Relaxed crystal structures

GdPd2Cu3 (Imm2), relaxed in r2SCAN:
{"group": "Imm2", "cell": {"a": 4.863, "b": 5.423, "c": 7.185}, "sites": [["Gd", "2a", 0, 0, 0], ["Pd", "4d", 0, 0.2476, 0.3639], ["Cu", "2b", 0, 0.5, 0.7768], ["Cu", "4c", 0.2505, 0, 0.6116]]}

GdPd2Ga3 (P6/mmm), relaxed in r2SCAN:
{"group": "P6/mmm", "cell": {"a": 5.327, "c": 4.26}, "sites": [["Gd", "1a", 0, 0, 0], ["Pd", "2c", "1/3", "2/3", 0], ["Ga", "3g", 0.5, 0, 0.5]]}

Pd2PtZn3 (Cmmm), relaxed in r2SCAN:
{"group": "Cmmm", "cell": {"a": 4.068, "b": 12.209, "c": 3.379}, "sites": [["Pt", "2a", 0, 0, 0], ["Pd", "4i", 0, 0.3326, 0], ["Zn", "2c", 0.5, 0, 0.5], ["Zn", "4j", 0, 0.1662, 0.5]]}

Mg3Pd2Pt (Cmmm), relaxed in r2SCAN:
{"group": "Cmmm", "cell": {"a": 4.528, "b": 13.609, "c": 3.036}, "sites": [["Pt", "2a", 0, 0, 0], ["Pd", "4i", 0, 0.3308, 0], ["Mg", "2c", 0.5, 0, 0.5], ["Mg", "4j", 0, 0.1649, 0.5]]}

Mg3Pd2Au (Cmmm), relaxed in r2SCAN:
{"group": "Cmmm", "cell": {"a": 4.528, "b": 13.567, "c": 3.184}, "sites": [["Au", "2a", 0, 0, 0], ["Pd", "4i", 0, 0.3343, 0], ["Mg", "2c", 0.5, 0, 0.5], ["Mg", "4j", 0, 0.1707, 0.5]]}

NiPd2Al3 (Cmmm), relaxed in r2SCAN:
{"group": "Cmmm", "cell": {"a": 4.243, "b": 12.728, "c": 2.983}, "sites": [["Ni", "2a", 0, 0, 0], ["Pd", "4i", 0, 0.3307, 0], ["Al", "2c", 0.5, 0, 0.5], ["Al", "4j", 0, 0.1566, 0.5]]}

Mg3NiPd2 (Cmmm), relaxed in r2SCAN:
{"group": "Cmmm", "cell": {"a": 4.361, "b": 13.077, "c": 3.173}, "sites": [["Ni", "2a", 0, 0, 0], ["Pd", "4i", 0, 0.334, 0], ["Mg", "2c", 0.5, 0, 0.5], ["Mg", "4j", 0, 0.1632, 0.5]]}

Mg3IrPd2 (Cmmm), relaxed in r2SCAN:
{"group": "Cmmm", "cell": {"a": 4.387, "b": 13.167, "c": 3.17}, "sites": [["Ir", "2a", 0, 0, 0], ["Pd", "4i", 0, 0.331, 0], ["Mg", "2c", 0.5, 0, 0.5], ["Mg", "4j", 0, 0.1628, 0.5]]}

IrPd2Zn3 (Cmmm), relaxed in BEEF-vdW:
{"group": "Cmmm", "cell": {"a": 4.329, "b": 13.006, "c": 3.09}, "sites": [["Ir", "2a", 0, 0, 0], ["Pd", "4i", 0, 0.3303, 0], ["Zn", "2c", 0.5, 0, 0.5], ["Zn", "4j", 0, 0.1626, 0.5]]}

IrPd2Zn3 (Cmmm), relaxed in r2SCAN:
{"group": "Cmmm", "cell": {"a": 4.249, "b": 12.762, "c": 3.04}, "sites": [["Ir", "2a", 0, 0, 0], ["Pd", "4i", 0, 0.3302, 0], ["Zn", "2c", 0.5, 0, 0.5], ["Zn", "4j", 0, 0.1631, 0.5]]}

Pd2PtSn3 (P63/mcm), relaxed in r2SCAN:
{"group": "P6_3/mcm", "cell": {"a": 7.12, "c": 5.517}, "sites": [["Pt", "2b", 0, 0, 0], ["Pd", "4d", "1/3", "2/3", 0], ["Sn", "6g", 0.3339, 0, 0.25]]}

Pd2PtSn3 (Cmcm), relaxed in r2SCAN:
{"group": "Cmcm", "cell": {"a": 4.101, "b": 21.387, "c": 5.518}, "sites": [["Pd", "8f", 0, 0.3331, 0.0002], ["Pt", "4a", 0, 0, 0], ["Sn", "4c", 0, 0.1116, 0.25], ["Sn", "4c", 0, 0.4437, 0.25], ["Sn", "4c", 0, 0.7775, 0.25]]}

Pd2PtSn3 (P63/mmc), relaxed in r2SCAN:
{"group": "P6_3/mmc", "cell": {"a": 4.117, "c": 16.508}, "sites": [["Pt", "2a", 0, 0, 0], ["Pd", "4e", 0, 0, 0.1669], ["Sn", "4f", "1/3", "2/3", 0.0818], ["Sn", "2d", "1/3", "2/3", 0.75]]}
